Relaxed surfaces of Tl3Si26 (P-3m1)

Miller indices refer to the conventional cell with roughly a = 3.8 Å, c = 48.4 Å. A slab's termination, or an adsorbate's site, needn't be the most stable one. Unless it was free, the lattice is the bulk crystal's, which may come from another functional.

A (0001) slab (26 Si and 3 Tl atoms), relaxed in r2SCAN+rVV10 with the first 24 atoms held:
29
Lattice="3.8286 0 0 -1.9143 3.3156 0 0 0 60.2289" pbc="T T F"
Si 0 2.21 12.72
Si 0 0 13.501
Si 0 0 15.856
Si 1.914 1.105 16.645
Si 1.914 1.105 18.999
Si 0 2.21 19.789
Si 0 2.21 22.142
Si 0 0 22.932
Si 0 0 25.286
Si 1.914 1.105 26.076
Si 1.914 1.105 28.429
Si 0 2.21 29.22
Si 0 2.21 31.573
Si 0 0 32.364
Si 0 0 34.717
Si 1.914 1.105 35.507
Si 1.914 1.105 37.861
Si 0 2.21 38.651
Si 0 2.21 41.005
Si 0 0 41.793
Si 0 0 44.149
Si 1.914 1.105 44.93
Si 1.914 1.105 47.292
Si 0 2.21 48.152
Tl 0 2.21 7.229
Si 1.914 1.105 9.49
Si 0 2.21 10.366
Tl 1.914 1.105 50.428
Tl 0 0 53.073

A (10-13) slab (104 Si and 12 Tl atoms), relaxed in r2SCAN+rVV10 with the first 40 atoms held:
116
Lattice="3.8286 0 0 1.9143 49.4198 0 0 0 27.3469" pbc="T T F"
Si 1.914 5.041 11.514
Si 3.829 21.872 11.588
Si 1.914 27.478 11.612
Si 3.829 1.663 11.948
Si 1.914 18.57 12.038
Tl 3.829 46.083 12.05
Si 3.829 24.177 12.061
Si 1.914 41.084 12.151
Si 3.829 15.268 12.487
Si 1.914 20.875 12.511
Si 3.829 37.705 12.585
Si 1.914 11.966 12.937
Si 3.829 17.573 12.961
Si 1.914 34.41 13.036
Si 3.829 40.019 13.06
Si 3.829 8.664 13.387
Si 1.914 14.271 13.411
Si 3.829 31.109 13.486
Si 1.914 36.717 13.51
Tl 3.829 43.111 13.696
Tl 1.914 48.387 13.651
Si 1.914 5.362 13.837
Si 3.829 10.97 13.861
Si 1.914 27.808 13.936
Si 3.829 33.415 13.96
Si 3.829 2.06 14.287
Si 1.914 7.669 14.311
Si 3.829 24.506 14.386
Si 1.914 30.113 14.41
Si 3.829 4.374 14.762
Si 1.914 21.204 14.836
Si 3.829 26.811 14.859
Si 1.914 0.995 15.196
Si 3.829 17.902 15.285
Si 1.914 23.509 15.309
Tl 1.914 45.416 15.297
Si 3.829 40.416 15.398
Si 1.914 14.601 15.735
Si 3.829 20.207 15.759
Si 1.914 37.038 15.832
Si 3.829 11.587 7.38
Si 3.829 26.57 7.492
Si 3.829 33.758 7.499
Si 1.914 10.286 7.667
Si 1.914 32.44 7.798
Tl 3.829 44.068 7.752
Si 1.914 8.012 8.007
Si 1.914 30.161 8.124
Si 3.829 6.659 8.198
Si 1.914 25.58 8.369
Si 3.829 28.792 8.393
Si 3.829 4.361 8.499
Si 1.914 3.038 8.631
Si 3.829 19.653 8.551
Si 1.914 23.369 9.016
Si 3.829 41.71 9.069
Tl 1.914 46.464 9.114
Si 3.829 21.996 9.261
Si 1.914 38.253 9.52
Si 3.829 12.651 9.554
Si 1.914 16.329 9.626
Si 1.914 18.684 9.58
Si 3.829 34.803 9.674
Si 1.914 40.551 9.797
Si 1.914 9.359 10.128
Si 3.829 15.056 10.095
Si 1.914 31.63 10.216
Si 3.829 37.151 10.203
Tl 3.829 49.051 10.523
Si 3.829 6.078 10.6
Si 1.914 11.732 10.6
Si 3.829 28.492 10.728
Si 1.914 33.963 10.732
Tl 1.914 43.62 10.752
Si 1.914 2.768 11.027
Si 1.914 25.079 11.021
Si 3.829 8.4 11.095
Si 3.829 30.753 11.22
Si 3.829 11.326 16.127
Si 1.914 17 16.325
Si 3.829 33.679 16.252
Si 1.914 39.311 16.32
Si 1.914 8.116 16.615
Si 3.829 13.587 16.619
Tl 3.829 47.879 16.595
Si 1.914 30.347 16.747
Si 3.829 36.001 16.747
Tl 1.914 42.447 16.824
Si 3.829 4.928 17.144
Si 1.914 10.449 17.131
Si 1.914 32.72 17.219
Si 3.829 27.023 17.252
Si 1.914 1.528 17.55
Si 3.829 7.276 17.673
Si 1.914 25.75 17.721
Si 1.914 3.826 17.827
Si 1.914 23.396 17.767
Si 3.829 29.428 17.792
Si 3.829 20.083 18.085
Tl 3.829 45.035 18.233
Si 3.829 0.369 18.278
Si 1.914 18.71 18.331
Si 1.914 39.041 18.716
Si 3.829 22.426 18.796
Si 3.829 37.718 18.848
Si 3.829 13.287 18.954
Si 1.914 16.499 18.978
Si 3.829 35.42 19.149
Si 1.914 11.918 19.222
Si 1.914 34.067 19.34
Si 1.914 9.639 19.549
Tl 1.914 47.431 19.595
Si 1.914 31.793 19.68
Si 3.829 8.321 19.848
Si 3.829 15.509 19.855
Si 3.829 30.492 19.967

A (10-17) slab (104 Si and 12 Tl atoms), relaxed in r2SCAN+rVV10 with the first 50 atoms held:
116
Lattice="3.8286 0 0 1.9143 53.6848 0 0 0 28.3747" pbc="T T F"
Si 1.914 8.698 11.57
Si 3.829 16.512 11.64
Si 1.914 39.944 11.843
Tl 3.829 52.666 11.815
Si 3.829 12.009 11.932
Si 1.914 19.825 12.003
Si 3.829 43.256 12.205
Si 1.914 15.322 12.295
Si 3.829 23.137 12.365
Si 3.829 18.634 12.657
Si 1.914 26.45 12.728
Tl 3.829 49.384 12.692
Si 1.914 21.947 13.02
Si 3.829 29.762 13.09
Si 1.914 1.828 13.18
Si 3.829 25.259 13.382
Si 3.829 5.141 13.542
Si 1.914 33.075 13.453
Tl 3.829 46.103 13.57
Si 1.914 28.572 13.745
Si 3.829 0.575 13.804
Si 3.829 36.386 13.815
Si 1.914 8.454 13.905
Si 3.829 31.884 14.108
Si 1.914 3.958 14.201
Si 1.914 39.692 14.174
Si 3.829 11.766 14.267
Si 1.914 35.197 14.47
Si 3.829 7.264 14.56
Si 1.914 15.079 14.63
Si 3.829 43.076 14.571
Si 3.829 38.51 14.833
Tl 1.914 51.233 14.804
Si 1.914 10.576 14.922
Si 3.829 18.391 14.992
Si 1.914 41.822 15.195
Si 3.829 13.888 15.285
Si 1.914 21.704 15.355
Si 1.914 17.201 15.647
Si 3.829 25.016 15.717
Tl 1.914 47.951 15.682
Si 3.829 20.513 16.01
Si 1.914 28.329 16.08
Si 3.829 0.395 16.169
Si 1.914 23.826 16.372
Si 3.829 31.641 16.442
Si 1.914 3.707 16.532
Tl 1.914 44.669 16.56
Si 3.829 27.138 16.735
Si 1.914 34.953 16.804
Si 3.829 8.072 7.274
Si 3.829 3.409 7.919
Si 1.914 4.714 7.936
Si 3.829 14.672 8.011
Si 1.914 7.02 8.129
Si 3.829 10.069 8.517
Si 1.914 11.373 8.48
Si 3.829 21.259 8.723
Tl 3.829 0.496 8.814
Si 1.914 13.64 8.905
Si 3.829 16.677 9.24
Si 1.914 17.979 9.22
Si 1.914 20.247 9.65
Si 1.914 24.51 9.689
Si 1.914 31.255 9.815
Si 3.829 23.257 9.962
Tl 1.914 50.28 10.044
Si 3.829 27.986 10.205
Si 3.829 3.273 10.301
Si 1.914 26.721 10.354
Si 1.914 6.58 10.5
Tl 1.914 47.053 10.606
Si 3.829 30.229 10.738
Si 1.914 37.896 10.677
Si 1.914 1.982 10.834
Si 3.829 9.894 10.915
Si 3.829 34.553 11.009
Si 1.914 33.253 11.062
Si 3.829 5.43 11.219
Si 1.914 13.194 11.257
Si 3.829 41.126 11.415
Si 3.829 36.815 11.462
Si 1.914 44.564 11.723
Si 3.829 52.771 16.652
Si 3.829 6.836 16.913
Si 3.829 2.525 16.959
Si 1.914 30.457 17.118
Si 3.829 38.221 17.155
Si 1.914 10.398 17.313
Si 3.829 9.098 17.365
Si 3.829 33.756 17.46
Si 1.914 41.668 17.541
Si 3.829 13.422 17.637
Si 1.914 5.755 17.698
Tl 3.829 50.283 17.769
Si 1.914 37.071 17.875
Si 1.914 16.93 18.021
Si 3.829 40.377 18.073
Si 3.829 15.665 18.17
Tl 3.829 47.055 18.331
Si 3.829 20.393 18.413
Si 1.914 12.396 18.56
Si 1.914 19.141 18.685
Si 1.914 23.404 18.725
Si 3.829 26.974 19.134
Si 1.914 25.672 19.155
Si 1.914 30.011 19.469
Tl 3.829 43.155 19.56
Si 3.829 22.392 19.652
Si 1.914 32.277 19.895
Si 3.829 33.581 19.858
Si 1.914 36.631 20.245
Si 3.829 28.978 20.364
Si 1.914 38.936 20.439
Si 3.829 40.242 20.455
Si 3.829 35.578 21.101

A (10-14) slab (104 Si and 12 Tl atoms), relaxed in r2SCAN+rVV10 with the first 43 atoms held:
116
Lattice="3.8286 0 0 0 50.1923 0 0 0 27.1848" pbc="T T F"
Si 0 27.453 11.32
Si 0 36.371 11.472
Si 1.914 24.129 11.556
Si 1.914 33.047 11.707
Si 0 20.805 11.791
Si 0 29.723 11.942
Si 1.914 17.481 12.026
Tl 1.914 42.74 12.071
Si 1.914 26.398 12.177
Si 0 14.157 12.261
Si 0 23.074 12.413
Tl 0 48.008 12.368
Si 1.914 10.833 12.497
Si 1.914 19.75 12.648
Si 0 7.509 12.732
Si 0 16.426 12.883
Si 1.914 4.184 12.967
Si 1.914 13.103 13.118
Si 0 0.86 13.202
Si 0 9.779 13.354
Si 1.914 6.456 13.589
Si 1.914 39.94 13.596
Si 0 3.139 13.826
Si 0 36.54 13.81
Tl 0 44.936 13.818
Si 1.914 33.224 14.047
Si 1.914 49.931 14.041
Si 0 29.9 14.283
Si 0 38.819 14.434
Si 1.914 26.577 14.518
Si 1.914 35.495 14.67
Si 0 23.253 14.753
Si 0 32.171 14.905
Si 1.914 19.929 14.989
Si 1.914 28.846 15.14
Si 0 16.605 15.224
Tl 0 41.864 15.268
Si 0 25.522 15.375
Si 1.914 13.281 15.459
Si 1.914 22.198 15.61
Tl 1.914 47.132 15.566
Si 0 9.957 15.694
Si 0 18.874 15.846
Si 0 37.969 7.029
Si 1.914 2.008 7.64
Si 0 31.51 7.559
Si 0 40.095 7.944
Si 1.914 41.463 7.944
Si 0 3.286 8.104
Si 0 24.961 8.082
Si 1.914 34.953 8.238
Si 1.914 37.256 8.213
Tl 0 46.477 8.272
Si 0 33.681 8.44
Si 1.914 14.934 8.74
Si 1.914 28.42 8.7
Si 1.914 30.722 8.691
Si 0 27.146 8.936
Tl 1.914 49.332 8.864
Si 1.914 21.815 9.044
Si 1.914 24.116 9.169
Tl 0 43.392 9.173
Si 1.914 8.347 9.35
Si 0 18.308 9.253
Si 0 20.612 9.428
Si 1.914 17.103 9.646
Si 0 5.064 9.741
Si 0 11.837 9.87
Si 0 14.141 9.877
Si 1.914 1.901 10.072
Si 1.914 10.56 10.109
Si 0 7.392 10.301
Si 0 40.739 10.326
Si 1.914 37.391 10.581
Si 1.914 4.136 10.703
Si 0 0.686 10.818
Si 0 34.102 10.824
Tl 1.914 45.792 10.912
Si 1.914 30.766 11.069
Si 1.914 39.663 11.243
Si 1.914 6.69 16.021
Si 0 3.356 16.123
Si 1.914 15.6 16.118
Si 0 12.204 16.323
Si 1.914 0.112 16.369
Si 1.914 9.006 16.64
Si 0 5.582 16.81
Si 0 38.309 16.787
Si 1.914 36.954 16.887
Si 1.914 34.643 17.017
Tl 1.914 44.12 17.033
Si 1.914 2.418 17.082
Si 0 33.271 17.069
Si 1.914 28.183 17.412
Si 0 49.374 17.369
Si 0 26.787 17.503
Si 1.914 21.687 17.916
Tl 1.914 40.483 17.903
Si 0 20.341 18.103
Si 0 31.178 18.064
Si 0 18.055 18.229
Si 1.914 16.704 18.265
Tl 0 46.668 18.329
Si 0 24.674 18.419
Si 0 11.625 18.615
Si 1.914 10.244 18.747
Si 1.914 30.146 18.737
Si 0 5.03 19.111
Si 1.914 14.603 19.242
Si 1.914 23.681 19.196
Si 1.914 3.676 19.285
Si 1.914 1.388 19.397
Si 0 0.073 19.595
Si 1.914 8.116 19.625
Si 0 13.589 19.934
Si 0 7.069 20.299

A (10-14) slab (104 Si and 12 Tl atoms), relaxed in r2SCAN+rVV10 with the first 45 atoms held:
116
Lattice="3.8286 0 0 0 50.1923 0 0 0 27.6364" pbc="T T F"
Si 0 36.371 11.472
Si 1.914 24.129 11.556
Si 1.914 33.047 11.707
Si 0 20.805 11.791
Si 0 29.723 11.942
Si 1.914 17.481 12.026
Tl 1.914 42.74 12.071
Si 1.914 26.398 12.177
Si 0 14.157 12.261
Si 0 23.074 12.413
Tl 0 48.008 12.368
Si 1.914 10.833 12.497
Si 1.914 19.75 12.648
Si 0 7.509 12.732
Si 0 16.426 12.883
Si 1.914 4.184 12.967
Si 1.914 13.103 13.118
Si 0 0.86 13.202
Si 0 9.779 13.354
Si 1.914 6.456 13.589
Si 1.914 39.94 13.596
Si 0 3.139 13.826
Si 0 36.54 13.81
Tl 0 44.936 13.818
Si 1.914 33.224 14.047
Si 1.914 49.931 14.041
Si 0 29.9 14.283
Si 0 38.819 14.434
Si 1.914 26.577 14.518
Si 1.914 35.495 14.67
Si 0 23.253 14.753
Si 0 32.171 14.905
Si 1.914 19.929 14.989
Si 1.914 28.846 15.14
Si 0 16.605 15.224
Tl 0 41.864 15.268
Si 0 25.522 15.375
Si 1.914 13.281 15.459
Si 1.914 22.198 15.61
Tl 1.914 47.132 15.566
Si 0 9.957 15.694
Si 0 18.874 15.846
Si 1.914 6.632 15.93
Si 1.914 15.55 16.081
Si 0 3.308 16.165
Si 0 38.076 7.083
Si 0 31.56 7.599
Si 0 40.228 7.942
Si 1.914 41.599 7.961
Tl 1.914 0.232 8.066
Si 0 24.96 8.094
Si 1.914 35.006 8.206
Si 1.914 37.306 8.203
Si 0 18.341 8.54
Si 0 33.741 8.458
Si 1.914 28.425 8.671
Si 1.914 30.73 8.686
Si 0 27.153 8.928
Si 0 11.721 9.016
Tl 0 43.587 9.119
Tl 0 48.092 9.139
Si 1.914 21.803 9.151
Si 1.914 24.11 9.163
Si 0 20.526 9.404
Si 0 5.067 9.59
Si 1.914 15.193 9.614
Si 1.914 17.498 9.628
Si 0 13.912 9.876
Si 1.914 8.564 10.055
Si 1.914 10.868 10.093
Si 1.914 1.844 10.259
Si 0 7.292 10.342
Si 0 40.795 10.327
Si 1.914 4.156 10.586
Si 1.914 37.406 10.59
Tl 1.914 45.82 10.712
Si 0 0.6 10.829
Si 0 34.103 10.844
Si 1.914 30.768 11.07
Si 1.914 39.7 11.232
Si 0 27.458 11.318
Si 0 12.216 16.306
Si 1.914 50.173 16.394
Si 1.914 8.916 16.58
Si 0 39.057 16.738
Si 0 5.574 16.784
Tl 1.914 44.033 16.828
Si 1.914 2.276 17.051
Si 1.914 35.8 17.07
Si 0 32.219 17.292
Si 0 49.067 17.289
Si 0 34.536 17.365
Si 1.914 29.152 17.529
Si 1.914 38.082 17.708
Si 0 25.565 17.763
Si 0 27.875 17.792
Si 1.914 22.532 18
Si 0 19.024 18.225
Si 0 21.326 18.414
Si 1.914 31.355 18.361
Si 1.914 15.54 18.48
Tl 1.914 40.843 18.462
Tl 0 46.266 18.457
Si 0 12.497 18.692
Si 1.914 17.839 18.682
Si 1.914 24.723 18.848
Si 1.914 8.924 18.972
Si 1.914 11.224 18.969
Si 0 5.926 19.171
Si 1.914 2.358 19.435
Si 1.914 4.658 19.414
Si 0 14.68 19.555
Si 1.914 48.264 19.627
Si 0 49.634 19.678
Si 0 8.092 20.063
Si 0 1.589 20.56

A (10-16) slab (104 Si and 12 Tl atoms), relaxed in r2SCAN+rVV10 with the first 49 atoms held:
116
Lattice="3.8286 0 0 0 52.3368 0 0 0 26.5309" pbc="T T F"
Si 1.914 2.41 10.962
Si 1.914 20.265 11.13
Si 0 5.811 11.165
Tl 0 46.59 11.195
Si 1.914 9.132 11.335
Si 0 23.593 11.303
Si 0 12.459 11.507
Si 1.914 26.921 11.476
Si 0 30.249 11.648
Si 1.914 15.786 11.68
Si 1.914 33.576 11.821
Si 0 19.114 11.852
Si 1.914 22.442 12.025
Si 0 36.903 11.993
Tl 1.914 51.782 12.133
Si 0 25.77 12.198
Si 1.914 40.225 12.163
Si 1.914 29.098 12.37
Si 0 43.625 12.366
Si 0 32.426 12.543
Si 1.914 35.754 12.716
Si 0 39.082 12.889
Si 1.914 42.409 13.061
Tl 1.914 48.556 13.197
Si 1.914 2.366 13.334
Si 0 5.693 13.506
Si 1.914 9.021 13.679
Si 0 12.349 13.852
Si 0 1.15 14.029
Si 1.914 15.677 14.024
Si 1.914 4.55 14.231
Si 0 19.005 14.197
Tl 1.914 45.33 14.261
Si 0 7.872 14.401
Si 1.914 22.333 14.37
Si 0 25.661 14.543
Si 1.914 11.198 14.574
Si 0 14.526 14.746
Si 1.914 28.989 14.715
Si 1.914 17.854 14.919
Si 0 32.316 14.888
Si 0 21.182 15.092
Si 1.914 35.643 15.06
Si 0 38.964 15.23
Tl 0 50.522 15.2
Si 1.914 24.51 15.264
Si 0 27.837 15.437
Si 1.914 42.365 15.433
Si 1.914 31.165 15.61
Si 0 8.267 7.09
Si 0 14.906 7.439
Si 0 21.525 7.776
Si 1.914 4.956 7.918
Si 0 3.647 7.962
Si 1.914 7.267 8.01
Si 1.914 11.637 8.1
Si 0 10.337 8.211
Si 1.914 31.587 8.305
Tl 1.914 47.684 8.344
Si 1.914 13.924 8.392
Si 1.914 18.275 8.456
Si 0 16.976 8.555
Si 1.914 24.831 8.56
Si 1.914 38.234 8.659
Si 1.914 20.564 8.757
Si 0 23.593 8.897
Si 0 28.334 8.86
Tl 0 0.784 9.04
Si 1.914 27.079 9.094
Si 0 30.604 9.273
Si 0 34.965 9.31
Si 1.914 45.067 9.305
Si 1.914 33.661 9.429
Si 0 37.252 9.617
Si 0 41.585 9.584
Si 1.914 40.311 9.784
Si 0 43.851 9.964
Tl 0 49.761 10.232
Si 0 3.638 10.341
Si 1.914 6.942 10.399
Si 0 10.288 10.613
Si 1.914 13.603 10.764
Si 0 16.947 10.961
Si 0 34.487 15.786
Si 1.914 37.835 16
Tl 0 47.438 16.034
Si 0 41.134 16.058
Si 0 0.992 16.423
Si 1.914 4.509 16.622
Si 0 7.555 16.776
Si 0 3.246 16.864
Si 1.914 11.142 16.97
Si 1.914 52.108 17.038
Si 0 9.841 17.084
Si 0 14.19 17.122
Si 1.914 17.711 17.302
Tl 0 43.949 17.345
Si 0 16.459 17.537
Si 0 21.2 17.5
Si 1.914 24.221 17.638
Si 1.914 6.583 17.742
Si 1.914 19.96 17.826
Si 0 27.81 17.843
Si 1.914 26.51 17.938
Si 1.914 30.863 17.983
Si 1.914 13.212 18.095
Si 0 34.448 18.191
Si 1.914 33.149 18.29
Tl 1.914 49.713 18.274
Si 1.914 37.507 18.388
Si 0 41.123 18.437
Si 1.914 39.816 18.476
Si 0 23.264 18.626
Tl 1.914 46.581 18.651
Si 0 29.888 18.944
Si 0 36.513 19.317

A (10-16) slab (104 Si and 12 Tl atoms), relaxed in r2SCAN+rVV10 with the first 46 atoms held:
116
Lattice="3.8286 0 0 0 52.3368 0 0 0 27.5949" pbc="T T F"
Si 0 3.626 11.467
Si 1.914 6.953 11.639
Si 0 10.282 11.812
Si 1.914 13.61 11.985
Si 1.914 2.41 12.162
Si 0 16.938 12.158
Si 1.914 20.265 12.331
Si 0 5.811 12.365
Tl 0 46.59 12.395
Si 1.914 9.132 12.535
Si 0 23.593 12.503
Si 0 12.459 12.707
Si 1.914 26.921 12.676
Si 0 30.249 12.849
Si 1.914 15.786 12.88
Si 1.914 33.576 13.021
Si 0 19.114 13.052
Si 1.914 22.442 13.225
Si 0 36.903 13.194
Tl 1.914 51.782 13.334
Si 0 25.77 13.398
Si 1.914 40.225 13.363
Si 1.914 29.098 13.57
Si 0 43.625 13.566
Si 0 32.426 13.743
Si 1.914 35.754 13.916
Si 0 39.082 14.089
Si 1.914 42.409 14.261
Tl 1.914 48.556 14.398
Si 1.914 2.366 14.534
Si 0 5.693 14.706
Si 1.914 9.021 14.879
Si 0 12.349 15.052
Si 0 1.15 15.229
Si 1.914 15.677 15.225
Si 1.914 4.55 15.432
Si 0 19.005 15.397
Tl 1.914 45.33 15.462
Si 0 7.872 15.601
Si 1.914 22.333 15.57
Si 0 25.661 15.743
Si 1.914 11.198 15.774
Si 0 14.526 15.946
Si 1.914 28.989 15.915
Si 1.914 17.854 16.119
Si 0 32.316 16.088
Tl 1.914 2.322 7.17
Si 1.914 4.909 8.298
Si 1.914 11.678 8.474
Si 1.914 18.363 8.83
Tl 1.914 50.591 8.791
Si 0 8.393 9.096
Si 0 3.826 9.157
Si 1.914 7.089 9.247
Si 1.914 25.032 9.17
Tl 1.914 47.445 9.244
Si 0 10.678 9.43
Si 0 15.078 9.497
Si 1.914 31.673 9.5
Si 1.914 13.763 9.613
Si 0 17.363 9.772
Si 0 21.758 9.848
Si 1.914 38.282 9.839
Si 1.914 20.446 9.963
Tl 0 0.877 10.14
Si 0 24.039 10.115
Si 0 28.415 10.197
Si 1.914 27.105 10.313
Si 0 30.692 10.455
Si 0 35.043 10.537
Si 1.914 45.07 10.554
Si 1.914 33.733 10.656
Si 0 41.598 10.728
Si 0 37.318 10.803
Si 1.914 40.34 10.984
Si 0 43.846 11.174
Tl 0 49.698 11.452
Tl 0 50.453 16.013
Si 0 21.15 16.28
Si 1.914 35.631 16.305
Si 0 38.838 16.396
Si 1.914 24.566 16.532
Si 0 27.808 16.622
Si 1.914 42.293 16.632
Si 1.914 31.225 16.892
Si 0 34.455 16.969
Si 0 41.018 17.21
Si 1.914 37.807 17.277
Tl 0 47.393 17.3
Si 0 0.712 17.566
Si 1.914 5.696 17.67
Si 0 7.057 17.785
Si 1.914 51.642 17.835
Si 1.914 12.22 18.037
Si 0 13.613 18.119
Si 1.914 18.852 18.386
Si 1.914 3.568 18.454
Si 0 20.251 18.464
Si 1.914 10.023 18.716
Tl 0 43.672 18.74
Si 1.914 25.553 18.782
Si 0 26.95 18.826
Si 1.914 16.637 19.042
Si 0 2.495 19.071
Si 1.914 32.274 19.142
Si 0 33.666 19.187
Si 0 8.899 19.258
Si 1.914 23.312 19.362
Si 1.914 39.145 19.485
Si 0 40.498 19.538
Si 0 15.497 19.552
Si 1.914 30.026 19.671
Si 1.914 36.861 19.762
Si 0 22.164 19.867
Si 0 28.881 20.203
Si 0 35.711 20.419

A (10-18) slab (104 Si and 12 Tl atoms), relaxed in r2SCAN+rVV10 with the first 71 atoms held:
116
Lattice="3.8286 0 0 0 55.1992 0 0 0 30.2099" pbc="T T F"
Tl 1.914 53.744 11.498
Si 1.914 26.292 11.579
Si 1.914 12.771 11.732
Si 1.914 8.26 11.781
Si 0 29.58 12.121
Si 0 34.092 12.073
Tl 1.914 50.419 12.197
Si 0 11.547 12.322
Si 0 16.059 12.274
Si 1.914 37.38 12.614
Si 1.914 32.868 12.662
Si 1.914 19.347 12.815
Si 1.914 14.835 12.863
Tl 1.914 47.095 12.896
Si 1.914 1.313 13.015
Si 0 36.157 13.204
Si 0 40.661 13.152
Si 0 18.123 13.404
Si 0 22.635 13.356
Si 0 0.028 13.571
Si 0 4.601 13.557
Si 1.914 39.445 13.745
Si 1.914 44.018 13.731
Si 1.914 21.411 13.946
Si 1.914 25.923 13.898
Si 1.914 7.89 14.098
Si 1.914 3.385 14.151
Si 0 42.733 14.287
Si 0 29.211 14.439
Tl 0 52.151 14.406
Si 0 24.699 14.487
Si 0 11.178 14.64
Si 0 6.667 14.688
Si 1.914 27.987 15.029
Si 1.914 32.499 14.98
Tl 0 48.826 15.105
Si 1.914 9.954 15.229
Si 1.914 14.466 15.181
Si 0 35.786 15.521
Si 0 31.275 15.57
Si 0 17.754 15.723
Si 0 13.242 15.771
Tl 0 45.502 15.804
Si 0 54.919 15.923
Si 1.914 34.563 16.112
Si 1.914 39.068 16.059
Si 1.914 16.53 16.312
Si 1.914 21.042 16.264
Si 1.914 3.008 16.464
Si 1.914 53.634 16.479
Si 0 42.425 16.639
Si 0 37.852 16.653
Si 0 24.33 16.805
Si 0 19.818 16.854
Si 0 6.296 17.006
Si 0 1.792 17.058
Si 1.914 41.14 17.194
Si 1.914 27.618 17.347
Tl 1.914 50.557 17.314
Si 1.914 23.106 17.395
Si 1.914 9.585 17.548
Si 1.914 5.073 17.596
Si 0 26.394 17.936
Si 0 30.906 17.888
Tl 1.914 47.233 18.013
Si 0 8.361 18.137
Si 0 12.873 18.089
Si 1.914 34.193 18.429
Si 1.914 29.682 18.478
Si 1.914 16.161 18.63
Tl 1.914 43.909 18.712
Si 0 7.793 7.432
Si 0 3.106 7.821
Si 1.914 4.412 7.923
Si 1.914 6.711 8.263
Si 0 14.341 8.541
Tl 0 0.17 8.611
Si 0 9.727 8.772
Si 1.914 11.028 8.835
Si 1.914 13.273 9.404
Si 0 20.88 9.605
Tl 0 51.62 9.733
Si 0 16.28 9.866
Si 1.914 17.578 9.926
Si 0 2.898 10.199
Si 1.914 19.822 10.482
Si 1.914 6.194 10.609
Si 1.914 1.584 10.686
Si 0 22.808 10.94
Si 1.914 24.084 10.915
Si 0 27.492 11.032
Si 0 9.492 11.178
Si 0 4.999 11.252
Si 1.914 30.776 11.743
Si 1.914 11.677 18.466
Si 0 32.96 19.027
Si 0 37.44 18.956
Si 0 14.961 19.175
Si 1.914 18.366 19.295
Si 0 19.641 19.269
Si 1.914 40.85 19.523
Si 1.914 36.251 19.613
Si 1.914 22.617 19.726
Si 0 39.538 20.006
Si 1.914 24.859 20.28
Si 0 26.155 20.339
Si 0 21.564 20.608
Si 1.914 29.148 20.804
Si 1.914 31.388 21.367
Si 0 32.689 21.424
Si 0 28.087 21.672
Tl 0 42.199 21.654
Si 1.914 35.685 21.955
Si 1.914 37.977 22.274
Si 0 39.275 22.38
Si 0 34.605 22.781
